Relaxed structures: amorphous Si42Zn29Ge17Al12 oxide

A learned potential made each cell by melting and quenching, and DFT then relaxed it at 0 K.

A cell of the glass, with its volume free (Al4Ge7O63Si16Zn11), relaxed in r2SCAN+rVV10:
101
Lattice="11.1128 0 0 0 11.1128 0 0 0 11.1128" pbc="T T T"
O 10.777 4.745 0.533
O 9.361 10.285 0.526
Ge 7.29 2.693 0.551
O 7.913 4.329 0.567
O 2.815 4.17 0.843
O 8.537 1.608 1.059
Zn 4.489 0.752 1.45
Si 1.576 7.146 1.414
O 3.289 9.943 1.401
Ge 1.551 10.224 1.446
O 0.851 8.602 1.541
O 5.436 8.558 1.644
Si 8.8 0.134 1.669
O 5.939 2.506 1.721
O 2.859 1.636 1.777
O 8.094 6.847 1.85
O 3.134 7.318 1.809
Si 2.504 3.173 2.05
Si 0.061 4.699 2.123
Ge 8.206 5.163 2.084
Si 3.93 8.673 2.227
O 7.459 10.569 2.323
O 0.851 6.096 2.41
O 0.898 3.379 2.483
Zn 6.735 7.715 2.738
O 9.93 0.253 2.796
O 9.718 4.711 2.888
O 1.347 10.872 3.094
O 5.105 0.221 3.328
O 7.087 4.5 3.267
Ge 6.419 2.907 3.44
O 3.287 3.752 3.381
Si 6.674 0.053 3.652
O 3.722 8.997 3.797
O 7.381 1.514 3.903
Si 11.025 10.924 3.865
Zn 3.324 10.899 4.351
O 10.73 9.47 4.49
O 6.189 7.744 4.601
Si 3.727 3.106 4.782
O 5.348 3.062 4.773
O 7.039 10.206 4.909
O 3.116 1.647 5.047
O 9.522 3.041 4.97
O 11.034 5.514 4.97
O 11.018 0.892 5.061
Ge 9.562 4.742 5.34
O 2.701 6.626 5.275
Zn 4.285 7.855 5.268
O 8.701 8.159 5.375
Si 7.172 8.686 5.49
O 7.954 5.427 5.659
Al 0.991 6.555 5.796
Si 10.08 8.875 5.839
Si 10.296 2.046 5.969
O 3.297 4.044 6.042
O 2.156 10.515 5.997
Zn 1.763 1.236 6.359
Si 3.174 5.579 6.515
O 0.02 7.821 6.503
O 0.515 2.67 6.696
O 4.188 8.994 6.923
O 9.711 9.959 6.943
O 9.3 1.391 7.065
O 4.493 6.194 7.13
O 6.761 8.666 7.054
O 9.632 4.504 7.245
O 1.669 5.699 7.244
Ge 7.881 4.955 7.391
Al 2.728 9.816 7.454
O 6.689 3.67 7.558
Zn 0.443 4.206 7.868
Si 5.501 9.238 7.91
Si 9.741 0.108 7.967
O 5.594 10.8 8.221
O 0.125 0.346 8.497
O 7.472 6.124 8.619
Zn 0.294 7.746 8.639
O 1.626 9.069 8.624
O 2.933 0.024 8.731
Zn 5.413 6.475 8.824
Ge 5.769 3.377 9.027
O 4.352 2.324 9.059
O 5.224 8.344 9.248
O 8.698 10.921 9.168
Al 4.546 0.561 9.311
O 10.576 6.09 9.351
Al 1.339 10.662 9.441
O 1.343 4.271 9.575
O 9.984 8.644 9.621
O 4.969 4.791 9.694
Zn 8.738 7.082 9.686
O 6.892 2.436 10.008
Zn 3.215 3.931 10.172
Si 8.896 9.68 10.217
Si 0.498 5.388 10.412
O 7.613 8.722 10.433
O 5.123 0.058 10.892
Zn 5.837 9.343 10.937
O 1.437 6.604 10.989
O 1.081 10.974 11.109

A cell of the glass, with its volume free (Al4Ge6O61Si16Zn11), relaxed in r2SCAN+rVV10:
98
Lattice="10.9612 0 0 0 10.9612 0 0 0 10.9612" pbc="T T T"
O 9.201 3.348 0.231
O 7.723 5.678 0.179
O 0.469 4.901 0.426
Zn 0.75 8.531 0.406
O 2.723 0.834 0.536
O 6.759 2.829 0.635
O 9.232 0.194 0.714
Si 10.775 3.43 0.665
O 3.723 3.798 0.831
O 6.978 8.502 0.918
Ge 7.646 4.284 1.171
Ge 4.54 5.427 1.338
Zn 5.18 2.695 1.683
O 2.333 9.13 1.738
Zn 4.247 8.595 1.807
O 10.915 7.609 1.86
O 4.599 10.644 1.947
O 3.516 6.618 2.047
Ge 2.493 10.886 2.037
O 0.731 0.463 2.13
O 5.923 4.795 2.141
O 10.875 3.267 2.274
Ge 10.013 0.237 2.382
Zn 1.685 7.051 2.469
Si 7.174 8.671 2.537
O 8.369 4.056 2.77
O 7.274 10.306 2.79
O 8.376 7.722 2.935
Ge 5.727 0.162 3.202
O 9.136 1.525 3.162
O 5.722 8.273 3.234
Si 9.584 3.102 3.253
O 5.753 1.93 3.355
Al 10.066 7.881 3.396
O 9.972 9.807 3.466
O 2.931 0.453 3.655
O 0.627 6.919 4.123
Zn 6.372 3.074 4.812
O 9.992 3.496 4.756
O 5.478 10.524 4.833
O 0.977 1.653 4.869
O 1.63 4.577 4.9
Si 2.019 0.404 5.01
Al 5.634 8.754 4.986
Al 10.418 9.89 5.217
O 1.162 10.014 5.155
O 9.729 8.207 5.298
Ge 0.63 3.221 5.442
O 7.313 4.536 5.393
Si 1.084 6.052 5.417
O 7.154 8.457 5.678
O 4.241 8.228 5.776
O 2.986 0.622 6.249
Zn 4.882 0.746 6.252
O 2.196 6.759 6.314
O 9.687 0.004 6.353
O 10.75 5.772 6.357
Si 8.482 7.935 6.367
O 5.688 2.435 6.502
Si 7.76 4.926 6.856
O 8.185 6.481 6.976
Si 3.36 7.673 6.976
O 0.531 3.408 7.187
O 9.02 4.135 7.533
Si 10.536 4.681 7.546
O 7.292 10.773 7.505
Si 8.862 10.435 7.61
O 8.989 8.817 7.653
O 6.569 4.66 7.99
O 2.707 8.811 7.972
Zn 2.846 10.72 8.013
Al 5.862 3.028 8.127
O 4.183 6.778 8.077
O 4.83 0.1 8.159
Si 6.302 0.248 8.715
Zn 5.886 6.269 8.847
O 1.973 1.097 8.942
O 10.897 5.434 8.928
O 6.81 1.784 9.046
O 9.337 0.075 9.084
O 4.505 3.235 9.169
O 6.851 7.786 9.461
O 2.336 4.647 9.594
Zn 3.296 7.776 9.599
Si 1.086 5.571 10.048
Si 3.772 4.211 10.136
O 6.549 10.361 10.088
O 1.618 7.077 10.337
Si 1.496 0.989 10.424
Si 9.903 10.3 10.417
O 4.659 5.618 10.489
O 9.734 8.717 10.529
Si 6.168 8.824 10.487
O 0.571 10.507 10.532
Zn 8.083 1.837 10.574
O 0.551 2.259 10.81
Zn 8.493 7.31 10.771
O 4.6 8.552 10.788

A cell of the glass, with its volume free (Al6Ge6O64Si16Zn11), relaxed in r2SCAN+rVV10:
103
Lattice="11.2789 0 0 0 11.2789 0 0 0 11.2789" pbc="T T T"
O 2.535 1.227 0.149
Si 1.231 2.27 0.12
O 7.892 3.619 0.517
Si 0.698 7.165 0.639
O 1.31 8.721 0.594
O 7.622 7.687 0.677
O 7.078 10.167 0.79
Si 6.364 0.37 0.97
O 4.78 11.254 1.282
O 0.949 2.66 1.641
Ge 3.336 0.809 1.729
Si 7.423 8.871 1.785
O 2.98 4.784 1.858
O 7.059 1.329 2.017
O 5.96 3.968 1.961
O 9.624 2.8 2.132
Al 7.755 2.968 2.19
O 0.834 6.726 2.2
Ge 4.354 3.782 2.444
Zn 1.743 9.27 2.436
O 2.059 11.269 2.528
O 8.802 9.147 2.562
O 3.687 2.196 2.714
Si 11.079 2.851 2.799
O 6.163 8.711 2.778
Ge 1.585 5.314 2.901
O 3.467 8.706 2.878
O 11.213 10.078 3.246
O 0.244 4.33 3.377
Si 4.813 9.075 3.624
Si 9.644 9.878 3.746
Al 0.86 0.214 3.847
O 0.073 1.753 3.938
O 7.689 3.26 3.962
O 4.893 10.651 4.125
O 9.047 11.254 4.244
O 4.653 4.127 4.263
O 2.505 5.752 4.298
Zn 8.41 1.588 4.84
Al 6.207 3.235 4.888
O 6.259 1.47 5.049
O 4.995 8.2 5.009
O 9.675 8.807 4.985
Si 3.473 4.846 5.239
O 1.647 11.008 5.277
Si 5.416 0.158 5.443
O 2.735 3.691 6.01
O 2.311 8.526 6.016
O 4.089 5.976 6.224
Ge 3.85 7.747 6.204
O 4.199 0.715 6.348
O 6.242 10.343 6.328
O 6.167 3.954 6.44
Si 1.611 9.953 6.473
Si 9.939 9.039 6.556
O 8.971 2.247 6.737
O 0.086 9.652 6.86
O 8.144 5.561 7.236
O 7.184 8.018 7.173
O 8.791 10.048 7.202
Zn 10.794 2.618 7.251
O 9.795 7.603 7.301
Si 7.224 9.629 7.363
Si 3.401 0.618 7.734
Al 2.269 3.689 7.677
Si 6.909 4.61 7.676
O 2.45 10.61 7.702
Si 8.359 7.052 7.799
O 6.905 1.06 7.947
O 0.568 4.03 7.874
O 4.221 7.808 7.936
O 0.122 0.964 8.029
Si 8.12 2.066 8.121
O 2.787 2.067 8.182
O 3.093 4.953 8.589
O 5.936 5.469 8.649
O 7.522 3.482 8.676
Ge 4.356 6.163 8.655
O 4.384 0.412 9.039
O 6.727 9.892 8.95
Al 6.104 0.265 9.241
O 1.178 8.656 9.195
O 9.061 1.624 9.402
O 8.236 7.185 9.403
Ge 10.549 0.621 9.454
Zn 0.384 4.833 9.643
Zn 2.657 7.911 9.864
Zn 3.713 2.123 9.975
O 10.277 10.359 10.18
O 4.064 6.739 10.314
Zn 7.293 8.621 10.298
Al 0.082 9.044 10.435
O 1.701 3.471 10.465
O 10.088 4.832 10.643
O 6.366 1.025 10.764
O 11.111 1.62 10.875
O 4.427 3.563 10.911
O 1.442 6.134 10.93
Zn 3.087 4.99 10.95
Zn 9.005 6.344 11.014
Zn 9.552 3.076 11.128
Zn 6.228 3.617 11.113
O 10.541 7.623 11.272

A cell of the glass, with its volume free (Al4Ge7O63Si16Zn11), relaxed in r2SCAN+rVV10:
101
Lattice="11.0408 0 0 0 11.0408 0 0 0 11.0408" pbc="T T T"
O 3.113 1.01 0.336
O 5.31 10.788 0.345
O 0.743 10.565 0.403
Si 6.309 9.512 0.514
O 3.411 3.966 0.571
O 7.713 4.384 0.739
Ge 3.639 8.042 0.712
O 10.196 3.528 0.774
O 7.728 6.947 0.827
O 5.371 8.222 0.784
Si 2.414 5.169 0.926
Zn 8.372 0.874 0.988
Si 6.779 5.689 1.013
Si 3.966 0.014 1.246
Al 9.344 7.267 1.273
O 3.127 6.575 1.47
O 3.178 9.603 1.459
O 7.217 10.079 1.811
O 10.179 5.901 1.9
Si 10.818 4.445 1.982
O 1.38 4.585 2.058
Zn 0.226 10.209 2.135
O 10.078 0.693 2.246
O 6.143 5.673 2.515
O 7.891 2.09 2.582
O 9.076 8.402 2.614
O 4.31 0.565 2.727
Si 7.669 9.156 3.089
Ge 9.462 1.901 3.307
O 10.456 3.439 3.277
O 6.464 8.14 3.332
Si 5.881 6.682 3.752
Zn 6.769 3.001 3.934
O 0.054 9.309 3.869
O 5.039 3.719 3.966
O 2.146 10.937 4.062
Si 3.771 0.149 4.205
O 4.328 6.961 4.158
Al 9.621 8.42 4.415
O 8.291 9.721 4.459
O 9.26 6.697 4.602
O 4.45 9.804 4.708
O 8.243 4.24 4.757
O 9.545 1.722 5.094
O 6.642 6.24 5.117
Ge 1.259 9.785 5.05
Ge 4.118 3.063 5.223
O 2.444 3.661 5.244
Zn 10.074 3.847 5.17
O 4.03 1.295 5.286
Si 8.175 5.759 5.319
Ge 3.865 8.237 5.254
O 2.114 8.286 5.319
O 6.886 1.671 5.374
Si 8.229 1.602 6.166
O 9.83 8.573 6.211
O 0.679 10.436 6.542
Si 1.554 3.399 6.577
O 0.104 4.043 6.605
O 1.587 1.796 6.819
O 7.03 8.737 6.817
O 4.709 3.419 6.861
O 8.667 5.673 6.911
O 4.32 7.97 6.9
Ge 8.57 9.501 7.03
O 8.489 0.228 7.104
Zn 10.184 7 7.326
O 8.475 2.693 7.395
Si 1.076 0.524 7.659
O 2.303 4.054 7.878
Ge 5.613 8.667 7.871
Al 8.327 4.348 8.062
Si 3.888 3.806 8.185
O 0.425 6.263 8.375
O 5.308 10.221 8.536
Zn 4.18 0.629 8.62
O 10.875 0.824 8.623
O 9.236 9.028 8.609
O 2.323 10.995 8.573
O 6.823 4.785 8.756
O 4.272 5.226 8.829
Zn 8.992 1.21 8.924
O 5.885 7.345 8.98
O 3.967 2.498 9.208
Si 5.718 5.779 9.337
Zn 0.509 4.465 9.371
Zn 1.731 7.021 9.394
O 9.414 4.36 9.492
O 1.219 2.738 10.174
O 2.904 8.291 10.15
Si 8.984 9.351 10.188
Zn 2.014 10.032 10.221
O 7.347 9.25 10.378
O 8.316 2.204 10.492
O 9.219 10.924 10.523
Zn 0.266 1.146 10.598
Al 2.887 2.605 10.691
O 1.514 5.604 10.693
Si 8.849 3.676 10.89
O 5.607 5.672 10.95
O 9.885 8.327 11.039

A cell of the glass, with its volume free (Al4Ge6O61Si16Zn11), relaxed in r2SCAN+rVV10:
98
Lattice="10.9252 0 0 0 10.9252 0 0 0 10.9252" pbc="T T T"
Ge 3.492 3.001 0.186
O 9.354 7.322 0.387
O 3.725 1.324 0.643
O 8.418 4.841 0.646
Si 9.055 8.823 0.649
O 5.507 10.298 0.568
Si 3.959 10.608 0.736
Zn 0.526 2.905 0.91
O 0.114 5.233 0.856
O 0.519 0.946 1.002
O 3.066 6.783 1.063
O 8.737 0.927 1.238
O 2.291 3.638 1.266
O 10.331 9.655 1.32
Zn 6.975 0.143 1.383
O 5.646 7.176 1.49
Si 10.134 0.312 1.74
Si 9.67 4.897 1.685
O 7.846 9.075 1.733
Zn 1.768 5.5 1.857
O 9.932 3.325 2.1
O 3.312 9.887 2.082
Si 4.233 6.675 2.162
Ge 6.599 8.179 2.574
O 4.174 5.156 2.731
Zn 8.487 2.297 2.88
O 6.812 1.34 2.982
O 9.404 5.736 3.01
O 10.084 0.587 3.356
O 5.869 9.527 3.428
O 1.426 6.262 3.54
O 4.062 7.639 3.466
O 4.732 2.86 3.736
Ge 4.083 9.526 3.653
O 7.12 7.064 3.792
Ge 5.462 1.324 4.1
Si 4.056 4.249 4.106
O 4.027 0.324 4.167
O 8.869 3.478 4.644
O 2.49 4.133 4.606
Al 9.465 5.148 4.607
Si 10.444 0.582 4.942
Si 1.609 5.52 4.929
O 0.906 1.43 5.049
O 4.884 5.054 5.22
O 3.519 8.971 5.337
Zn 4.265 6.985 5.394
Si 7.443 7.205 5.376
O 0.069 5.223 5.53
O 8.489 8.413 5.545
O 10.546 9.993 5.479
O 6.17 1 5.686
O 9.207 1.253 5.781
O 8.286 5.832 5.769
Si 8.725 2.773 6.101
O 2.477 6.321 6.061
O 6.101 7.137 6.268
Ge 2.021 1.43 6.402
Zn 6.312 5.043 6.447
Si 9.67 9.017 6.441
O 3.683 1.963 6.506
O 7.244 3.157 6.693
Si 3.215 9.582 6.809
O 2.005 10.662 6.846
Ge 5.06 0.927 7.044
O 10.684 7.957 7.161
O 9.661 3.365 7.311
Zn 10.378 5.348 7.436
O 4.568 10.224 7.413
O 1.128 2.245 7.64
O 8.937 9.837 7.623
O 2.609 8.451 7.789
Zn 2.588 6.252 7.993
O 5.486 4.393 8.203
Al 6.575 3.014 8.326
O 1.227 4.86 8.273
Al 0.919 8.568 8.341
O 5.779 1.521 8.497
Si 1.357 3.341 8.807
Al 9.509 2.706 8.966
Si 9.436 10.406 9.039
O 9.217 1.047 9.066
O 9.33 5.644 9.107
O 0.139 9.969 9.181
O 4.033 6.334 9.316
O 7.917 3.502 9.418
O 2.753 2.981 9.511
Si 5.17 5.225 9.595
O 1.275 7.388 9.576
O 0.068 3.094 9.821
O 6.661 5.835 9.908
Si 8.097 5.101 10.021
O 8.647 9.671 10.242
Zn 10.741 6.481 10.318
Zn 3.061 7.835 10.383
O 2.975 9.854 10.529
O 4.859 4.087 10.766
Zn 1.194 10.486 10.789

A cell of the glass, with its volume free (Al6Ge6O62Si15Zn11), relaxed in r2SCAN+rVV10:
100
Lattice="10.803 0 0 0 10.803 0 0 0 10.803" pbc="T T T"
O 7.33 1.974 0.019
Ge 5.914 1.014 0.063
O 7.709 7.978 0.125
Al 3.188 7.544 0.22
O 6.158 10.109 0.17
O 1.968 1.451 0.339
Zn 0.238 2.097 0.297
Al 3.211 2.642 0.358
Si 8.215 3.204 0.552
O 10.534 10.557 0.711
O 2.755 4.327 0.849
Zn 1.97 10.401 0.89
O 4.65 1.742 1.102
O 9.555 2.674 1.28
Zn 6.3 7.641 1.259
O 0.719 5.641 1.636
O 7.442 4.085 1.681
O 3.007 6.865 1.794
Si 2.304 5.447 1.96
O 10.491 8.222 1.96
O 9.072 6.039 2.238
Si 10.539 6.707 2.365
Al 10.248 9.921 2.405
O 6.305 0.802 2.582
O 8.438 9.903 2.712
O 1.49 10.054 2.717
O 5.335 7.782 2.772
Si 4.573 1.097 2.883
O 3.021 1.683 2.879
Si 8.153 4.91 2.907
O 4.251 10.266 2.945
O 10.478 0.637 3.315
Zn 9.674 2.314 3.322
O 2.65 4.862 3.434
Al 1.48 0.938 3.525
Si 7.312 10.696 3.491
O 6.992 5.711 3.692
Si 4.922 8.993 3.683
O 0.816 2.634 3.829
O 0.347 6.612 3.906
O 8.948 3.962 3.974
Zn 1.964 9.158 4.346
O 4.975 1.713 4.42
O 6.365 9.565 4.368
Ge 1.788 3.836 4.498
O 7.909 0.836 4.725
O 5.044 4.321 4.926
O 3.831 8.576 4.876
O 0.059 8.945 5.042
O 2.103 0.29 5.124
Si 10.532 7.371 5.188
Ge 6.378 5.347 5.276
Si 4.569 2.884 5.415
O 9.012 6.858 5.36
Zn 7.461 8.073 5.436
O 2.938 3.09 5.667
O 0.72 4.658 5.662
Zn 9.356 4.801 5.842
O 5.836 6.965 5.785
O 2.963 6.128 6.007
Al 4.132 7.388 6.197
Ge 8.115 0.18 6.336
O 7.476 4.627 6.405
O 8.445 9.301 6.52
Si 1.562 5.721 6.647
O 0.556 6.999 6.594
Si 2.38 0.169 6.699
O 9.804 0.648 6.799
O 5.002 2.62 6.983
Zn 10.52 9.339 6.995
O 3.943 0.338 7.135
O 1.797 9.58 7.22
O 6.726 0.652 7.274
O 1.494 1.451 7.414
Si 5.252 1.148 7.697
Zn 2.801 3.103 7.716
O 10.136 3.086 7.681
Si 10.682 1.583 7.794
O 4.056 7.844 7.895
O 1.744 4.844 7.978
O 9.466 5.598 7.995
Zn 7.578 5.537 8.225
O 5.863 5.994 8.532
O 6.375 8.655 8.734
Si 5.282 7.434 8.917
Zn 1.965 8.464 8.855
O 10.741 8.97 8.918
Ge 10.001 4.305 9.008
O 10.483 1.06 9.312
O 5.136 1.261 9.291
O 3.233 3.382 9.52
O 8.335 10.226 9.519
Al 2.136 4.822 9.802
O 2.27 6.57 9.873
Ge 10.03 10.188 9.915
O 8.527 4.062 9.983
Si 7.19 9.198 10.035
O 0.514 4.012 10.092
O 4.871 7.419 10.509
O 2.663 9.129 10.546
